Relaxed structures: R-3m YOF(0001) on I41/a CaZnF4(112)

4 cells of YOF(0001) on 1 of CaZnF4(112), with [10-10] along [11-1]; the film is strained by +0.6% and −2.1% in the plane and +0.9% along its normal. The learned potential PET-MAD placed the film on the substrate, for up to three pairs of terminations. DFT then relaxed up to 6 Å on each side of the interface, with the rest of the substrate held and the rest of the film rigid, and the same atoms of each slab alone.

The interface (12 Ca, 72 F, 24 O, 24 Y and 12 Zn atoms), relaxed in r2SCAN+rVV10:
144
Lattice="6.5987 0 0 0 7.4097 0 0 0 50.4" pbc="T T F"
F 4.355 2.463 6.957
F 4.391 5.483 7.41
F 0.602 4.019 7.717
F 0.541 7.206 7.729
Ca 6.094 1.92 8.134
Ca 3.011 3.796 8.074
Zn 6.122 5.577 8.146
F 1.878 1.848 8.432
Zn 2.54 0.089 8.621
F 4.433 0.435 8.976
F 2.299 5.695 9.126
F 4.916 3.531 9.378
F 6.228 5.888 10.085
F 6.477 1.526 10.392
F 2.41 3.479 10.568
F 2.487 0.287 10.831
Ca 4.901 0.019 11.216
Zn 1.511 1.948 11.275
Zn 4.795 3.728 11.277
Ca 1.563 5.532 11.286
F 3.909 5.397 11.646
F 0.015 3.922 12.018
F 4.279 2.055 12.084
F 0.27 7.131 12.428
F 1.666 2.131 13.178
F 1.917 5.279 13.549
F 4.328 7.186 13.545
F 4.64 3.929 14.006
Zn 0.358 0 14.336
Ca 3.658 1.852 14.336
Ca 0.358 3.705 14.336
Zn 3.658 5.557 14.336
F 5.975 1.629 14.666
F 2.099 0.278 15.123
F 6.287 5.781 15.127
F 2.35 3.426 15.493
F 3.746 5.835 16.244
F 3.997 1.574 16.615
F 6.408 3.481 16.611
F 0.122 0.224 17.072
Ca 2.438 0 17.402
Zn 5.738 1.852 17.402
Zn 2.438 3.705 17.402
Ca 5.738 5.557 17.402
F 1.456 5.333 17.732
F 1.769 2.076 18.193
F 4.179 3.983 18.189
F 4.43 7.131 18.559
F 5.826 2.131 19.31
F 6.085 5.23 19.665
F 1.892 7.191 19.686
F 2.187 3.93 20.143
Zn 1.21 5.562 20.44
Zn 4.495 0.005 20.464
Ca 1.208 1.877 20.464
Ca 4.521 3.685 20.476
F 3.526 1.632 20.757
F 6.269 0.244 21.192
F 3.849 5.76 21.216
F 6.466 3.417 21.715
F 1.263 5.763 22.361
F 1.549 1.618 22.717
F 3.933 3.45 22.75
F 4.278 0.198 23.088
Ca 0.004 0.011 23.447
Zn 3.295 1.806 23.55
Ca 3.274 5.543 23.453
Zn 0.014 3.677 23.639
F 5.601 5.352 23.987
F 5.756 2.017 24.27
F 1.852 3.862 24.335
F 2.041 7.225 24.495
F 3.325 1.908 25.538
F 3.409 5.482 25.744
F 6.396 7.346 25.745
F 6.493 3.762 25.871
Y 5.475 1.852 26.767
Y 2.158 3.711 26.767
Y 5.456 5.547 26.843
Y 2.173 7.389 26.765
O 1.082 1.827 27.301
O 4.308 0.029 27.37
O 4.313 3.658 27.391
O 1.084 5.571 27.359
O 5.506 1.842 29.055
O 2.16 3.694 29.067
O 5.479 5.553 29.062
O 2.174 7.408 29.096
Y 4.357 0.006 29.639
Y 1.067 1.843 29.631
Y 4.357 3.685 29.636
Y 1.075 5.554 29.645
F 3.287 1.853 30.697
F 6.564 3.701 30.701
F 3.28 5.543 30.694
F 6.562 7.4 30.705
F 1.108 1.846 32.055
F 4.407 3.699 32.055
F 1.108 5.551 32.055
F 4.407 7.403 32.055
Y 3.306 1.847 33.117
Y 0.007 3.699 33.117
Y 3.306 5.551 33.117
Y 0.007 7.404 33.117
O 5.489 1.846 33.685
O 2.189 3.698 33.685
O 5.489 5.551 33.685
O 2.189 7.403 33.685
O 3.31 1.846 35.405
O 0.011 3.699 35.405
O 3.31 5.551 35.405
O 0.011 7.403 35.405
Y 5.495 1.847 35.973
Y 2.196 3.699 35.973
Y 5.495 5.551 35.973
Y 2.196 7.404 35.973
F 1.093 1.845 37.035
F 4.392 3.698 37.035
F 1.093 5.55 37.035
F 4.392 7.403 37.035
F 5.507 1.846 38.389
F 2.207 3.699 38.389
F 5.507 5.551 38.389
F 2.207 7.403 38.389
Y 1.119 1.846 39.463
Y 4.418 3.699 39.463
Y 1.119 5.551 39.463
Y 4.418 7.404 39.463
O 3.301 1.845 40.035
O 0.002 3.698 40.035
O 3.301 5.55 40.035
O 0.002 7.403 40.035
O 1.138 1.845 41.722
O 4.437 3.697 41.722
O 1.138 5.55 41.722
O 4.437 7.402 41.722
Y 3.316 1.845 42.303
Y 0.017 3.697 42.303
Y 3.316 5.55 42.303
Y 0.017 7.402 42.303
F 5.544 1.846 43.384
F 2.245 3.698 43.384
F 5.544 5.55 43.384
F 2.245 7.403 43.384

The strained slab of R-3m YOF(0001) alone (24 F, 24 O and 24 Y atoms), relaxed in r2SCAN+rVV10:
72
Lattice="6.5987 0 0 0 7.4097 0 0 0 30.72" pbc="T T F"
F 3.237 1.849 6.534
F 6.537 3.701 6.534
F 3.237 5.553 6.534
F 6.537 7.406 6.534
Y 5.464 1.848 7.615
Y 2.165 3.701 7.615
Y 5.464 5.553 7.615
Y 2.165 7.405 7.615
O 1.045 1.848 8.191
O 4.344 3.701 8.191
O 1.045 5.553 8.191
O 4.344 7.406 8.191
O 5.479 1.848 9.877
O 2.179 3.701 9.877
O 5.479 5.553 9.877
O 2.179 7.405 9.877
Y 1.063 1.848 10.451
Y 4.363 3.701 10.451
Y 1.063 5.553 10.451
Y 4.363 7.406 10.451
F 3.272 1.848 11.514
F 6.571 3.701 11.514
F 3.272 5.553 11.514
F 6.571 7.405 11.514
F 1.107 1.848 12.879
F 4.406 3.701 12.879
F 1.107 5.553 12.879
F 4.406 7.405 12.879
Y 3.305 1.849 13.942
Y 0.006 3.701 13.942
Y 3.305 5.553 13.942
Y 0.006 7.406 13.942
O 5.488 1.848 14.51
O 2.189 3.7 14.51
O 5.488 5.553 14.51
O 2.189 7.405 14.51
O 3.309 1.848 16.229
O 0.01 3.701 16.229
O 3.309 5.553 16.229
O 0.01 7.405 16.229
Y 5.494 1.849 16.798
Y 2.195 3.701 16.798
Y 5.494 5.553 16.798
Y 2.195 7.406 16.798
F 1.092 1.847 17.86
F 4.392 3.7 17.86
F 1.092 5.552 17.86
F 4.392 7.405 17.86
F 5.506 1.848 19.213
F 2.207 3.701 19.213
F 5.506 5.553 19.213
F 2.207 7.405 19.213
Y 1.118 1.848 20.287
Y 4.417 3.701 20.287
Y 1.118 5.553 20.287
Y 4.417 7.406 20.287
O 3.301 1.847 20.86
O 0.001 3.7 20.86
O 3.301 5.552 20.86
O 0.001 7.405 20.86
O 1.137 1.847 22.547
O 4.436 3.699 22.547
O 1.137 5.551 22.547
O 4.436 7.404 22.547
Y 3.316 1.847 23.128
Y 0.016 3.699 23.128
Y 3.316 5.552 23.128
Y 0.016 7.404 23.128
F 5.544 1.848 24.208
F 2.244 3.7 24.208
F 5.544 5.552 24.208
F 2.244 7.405 24.208
